Relaxed point defects in ZnIn2Te4 (I-4)

Each is one defect in a periodic cell, named by the atoms that it adds and removes. Nearby atoms may have rearranged, and its site needn't be the most stable one. Unless it was free, the lattice is the bulk crystal's, which may come from another functional.

One Te vacancy (In16Te31Zn8, charge +2), relaxed in r2SCAN+rVV10:
55
Lattice="-12.3158 0 0 0 -12.3158 0 -6.1579 -6.1579 12.3402" pbc="T T T"
In -3.158 -9.276 0.017
Zn -12.267 -6.069 0.001
Zn -6.606 -6.535 0.373
In -2.691 -2.616 0.408
Te -7.789 -10.981 1.64
Te -1.617 -11 1.604
Te -10.698 -7.479 1.609
Te -10.705 -1.304 1.641
Te -4.687 -1.239 1.633
Te -4.558 -7.459 1.652
Te -1.61 -4.812 1.668
Te -7.896 -4.749 1.688
In -12.324 -9.232 3.091
In -6.156 -9.262 3.158
In -12.249 -3.077 3.195
In -6.159 -3.104 3.157
Te -14.098 -13.746 4.52
Te -7.939 -13.731 4.524
Te -10.543 -10.884 4.504
Te -4.315 -10.883 4.518
Te -14.086 -7.582 4.521
Te -7.945 -7.581 4.516
Te -4.368 -4.739 4.524
Te -10.522 -4.8 4.558
In -12.34 -12.266 6.142
In -6.083 -12.329 6.116
Zn -9.272 -9.225 6.12
Zn -9.224 -3.12 6.127
Zn -15.358 -9.235 6.172
In -12.319 -6.201 6.214
In -6.16 -6.155 6.16
Zn -3.089 -3.08 6.152
Te -7.586 -10.536 7.75
Te -10.929 -14.126 7.757
Te -4.7 -14.084 7.803
Te -13.742 -10.542 7.834
Te -10.835 -7.968 7.839
Te -4.708 -7.929 7.768
Te -13.788 -4.407 7.782
Te -7.6 -4.384 7.793
In -8.842 -12.723 8.807
In -15.387 -6.191 9.238
In -9.258 -6.126 9.241
In -15.418 -12.286 9.253
Te -17.161 -16.835 10.635
Te -11.046 -16.793 10.641
Te -7.425 -7.769 10.647
Te -13.644 -13.966 10.676
Te -17.195 -10.63 10.656
Te -13.608 -7.82 10.684
Te -7.455 -13.965 10.819
Zn -12.402 -18.396 12.248
Zn -18.423 -18.423 12.315
In -15.438 -15.433 12.327
In -15.439 -9.183 12.299

One Te vacancy (In16Te31Zn8), relaxed in r2SCAN+rVV10:
55
Lattice="-12.3158 0 0 0 -12.3158 0 -6.1579 -6.1579 12.3402" pbc="T T T"
Zn -12.281 -6.22 0.015
Zn -0.055 -0.03 0.02
Zn -6.604 -6.513 0.38
Te -4.433 -1.676 1.246
Te -1.617 -4.852 1.545
Te -7.695 -11.061 1.607
Te -1.668 -10.976 1.623
Te -10.645 -7.535 1.626
Te -10.71 -1.302 1.639
Te -4.562 -7.467 1.656
Te -7.909 -4.737 1.699
In -12.309 -9.259 3.095
In -12.357 -3.085 3.056
In -6.079 -3.053 3.053
In -6.157 -9.282 3.157
Te -14.072 -13.715 4.527
Te -7.879 -13.721 4.496
Te -10.533 -10.875 4.546
Te -4.369 -10.945 4.529
Te -14.064 -7.58 4.514
Te -7.938 -7.554 4.482
Te -4.363 -4.712 4.53
Te -10.567 -4.588 4.656
Zn -3.077 -15.354 6.143
Zn -15.366 -9.246 6.126
Zn -9.213 -9.205 6.14
In -12.29 -12.313 6.218
In -6.17 -12.315 6.219
In -12.314 -6.156 6.204
In -6.173 -6.129 6.157
Zn -9.229 -15.214 6.269
Te -4.678 -7.908 7.741
Te -4.685 -14.079 7.82
Te -13.757 -10.534 7.815
Te -7.563 -10.468 7.773
Te -10.823 -7.918 7.814
Te -13.767 -4.356 7.79
Te -7.601 -4.354 7.794
Te -10.711 -13.778 7.996
In -15.401 -6.145 9.218
In -15.41 -12.279 9.262
In -9.205 -6.132 9.265
In -9.276 -11.821 9.634
Te -17.202 -16.873 10.696
Te -11.013 -16.809 10.664
Te -13.633 -13.97 10.686
Te -7.526 -13.861 10.668
Te -17.202 -10.678 10.691
Te -13.633 -7.797 10.661
Te -7.469 -7.795 10.681
In -9.308 -9.736 11.784
In -15.398 -15.5 12.339
In -9.241 -15.361 12.301
In -15.449 -9.18 12.281
Zn -12.241 -6.207 12.284

One Te vacancy (In16Te31Zn8, charge -2), loosely relaxed in r2SCAN+rVV10:
55
Lattice="-12.3158 0 0 0 -12.3158 0 -6.1579 -6.1579 12.3402" pbc="T T T"
In -9.237 -3.064 0
Zn -6.059 -0.029 0.011
Zn -6.025 -5.92 0.212
Te -1.597 -10.94 1.545
Te -10.706 -7.467 1.523
Te -1.645 -4.855 1.51
Te -4.447 -1.514 1.483
Te -7.731 -11.016 1.597
Te -10.715 -1.317 1.622
Te -4.489 -7.538 1.672
Te -7.819 -4.753 1.746
In -12.373 -3.135 3.004
In -6.117 -9.289 3.117
In -12.31 -9.201 3.059
In -6.156 -2.938 3.147
Te -14.084 -13.757 4.474
Te -4.308 -10.933 4.496
Te -10.553 -10.84 4.517
Te -14.073 -7.565 4.547
Te -7.901 -7.572 4.461
Te -10.564 -4.712 4.525
Te -7.936 -13.691 4.604
Te -4.406 -4.677 4.552
Zn -15.36 -9.258 6.142
Zn -9.138 -9.242 6.132
Zn -15.352 -15.379 6.166
Zn -9.274 -15.375 6.2
In -12.276 -12.387 6.15
In -6.107 -12.282 6.222
In -12.271 -6.172 6.207
In -6.156 -6.166 6.18
Te -4.622 -14.065 7.839
Te -10.781 -13.982 7.827
Te -13.708 -10.567 7.764
Te -7.503 -10.483 7.752
Te -10.78 -7.942 7.791
Te -4.67 -7.933 7.795
Te -13.711 -4.363 7.818
Te -7.619 -4.422 7.808
In -15.327 -6.181 9.225
In -15.328 -12.27 9.298
In -9.677 -11.652 9.44
In -9.155 -6.233 9.351
Te -7.671 -13.734 10.525
Te -17.108 -16.888 10.7
Te -10.987 -16.836 10.681
Te -17.156 -10.642 10.675
Te -13.567 -7.828 10.715
Te -13.466 -13.748 10.818
Te -7.74 -7.988 10.924
In -9.174 -15.319 12.224
Zn -6.239 -12.354 12.222
In -10.18 -10.144 12.247
In -15.309 -15.371 12.303
Zn -6.228 -6.281 12.262

One Te vacancy (In16Te31Zn8, charge -1, atomic moments summing to 0.6 μB), relaxed in r2SCAN+rVV10:
55
Lattice="-12.3158 0 0 0 -12.3158 0 -6.1579 -6.1579 12.3402" pbc="T T T"
Zn -6.077 -0.028 0.005
Zn -6.52 -6.453 0.333
Te -4.423 -1.472 1.45
Te -1.627 -4.802 1.544
Te -7.717 -11.009 1.614
Te -1.623 -10.948 1.621
Te -10.669 -7.493 1.591
Te -4.529 -7.464 1.641
Te -10.696 -1.293 1.637
Te -7.833 -4.705 1.679
In -12.336 -3.112 3.043
In -6.127 -9.264 3.145
In -12.289 -9.226 3.102
In -6.065 -2.988 3.093
Te -14.074 -13.735 4.488
Te -7.898 -13.721 4.521
Te -4.347 -10.929 4.529
Te -14.061 -7.573 4.536
Te -7.92 -7.569 4.494
Te -4.372 -4.71 4.543
Te -10.541 -10.87 4.554
Te -10.537 -4.693 4.556
Zn -15.356 -15.369 6.141
Zn -15.347 -9.252 6.146
Zn -9.246 -15.325 6.186
In -12.286 -12.375 6.191
In -6.174 -12.289 6.22
Zn -9.176 -9.236 6.162
In -12.277 -6.161 6.202
In -6.158 -6.148 6.178
Te -4.661 -14.07 7.796
Te -10.792 -14.007 7.849
Te -13.721 -10.561 7.803
Te -7.605 -10.536 7.814
Te -10.792 -7.917 7.82
Te -4.686 -7.945 7.767
Te -13.753 -4.383 7.798
Te -7.597 -4.365 7.785
In -15.384 -6.175 9.22
In -15.401 -12.269 9.259
In -9.165 -6.146 9.297
In -9.572 -11.865 9.582
Te -7.572 -13.814 10.62
Te -17.172 -16.865 10.677
Te -10.992 -16.821 10.69
Te -13.614 -13.946 10.688
Te -17.189 -10.671 10.695
Te -13.598 -7.793 10.691
Te -7.498 -7.818 10.751
In -9.559 -9.675 11.868
In -15.402 -15.458 12.33
In -9.191 -15.346 12.276
Zn -6.2 -12.356 12.334
In -15.437 -9.174 12.286
Zn -6.196 -6.176 12.333

One Te vacancy (In16Te31Zn8, charge +1, atomic moments summing to 0.5 μB), relaxed in r2SCAN+rVV10:
55
Lattice="-12.3158 0 0 0 -12.3158 0 -6.1579 -6.1579 12.3402" pbc="T T T"
Zn -12.304 -12.289 0.005
In -2.801 -2.874 0.17
Zn -6.566 -6.534 0.345
Te -4.616 -1.341 1.54
Te -7.775 -11.008 1.622
Te -1.63 -10.993 1.622
Te -10.677 -7.501 1.605
Te -4.549 -7.489 1.647
Te -1.596 -4.88 1.629
Te -10.711 -1.329 1.634
Te -7.859 -4.749 1.668
In -12.295 -9.254 3.094
In -6.152 -9.286 3.15
In -12.286 -3.098 3.15
In -6.139 -3.092 3.157
Te -14.097 -13.751 4.504
Te -7.936 -13.733 4.51
Te -10.536 -10.894 4.532
Te -4.371 -10.949 4.533
Te -14.079 -7.603 4.511
Te -7.942 -7.587 4.488
Te -4.364 -4.748 4.531
Te -10.533 -4.752 4.582
Zn -15.364 -9.275 6.135
Zn -9.212 -9.245 6.139
Zn -3.069 -3.079 6.147
Zn -9.226 -15.365 6.172
In -12.309 -12.337 6.168
In -6.174 -12.337 6.202
In -12.317 -6.206 6.204
In -6.169 -6.176 6.154
Te -4.687 -7.944 7.749
Te -4.687 -14.1 7.802
Te -10.827 -14.035 7.814
Te -13.742 -10.564 7.801
Te -7.608 -10.54 7.787
Te -10.827 -7.966 7.82
Te -13.766 -4.403 7.784
Te -7.59 -4.388 7.781
In -15.414 -12.292 9.239
In -15.393 -6.182 9.211
In -9.258 -6.118 9.224
In -9.359 -12.136 9.377
Te -7.418 -7.761 10.626
Te -17.181 -16.861 10.655
Te -11.019 -16.795 10.663
Te -13.637 -13.976 10.664
Te -7.52 -13.907 10.68
Te -17.195 -10.668 10.67
Te -13.618 -7.818 10.668
Zn -12.373 -18.425 12.248
In -15.424 -15.451 12.315
In -9.233 -15.396 12.319
Zn -18.445 -12.349 12.301
In -15.438 -9.2 12.285
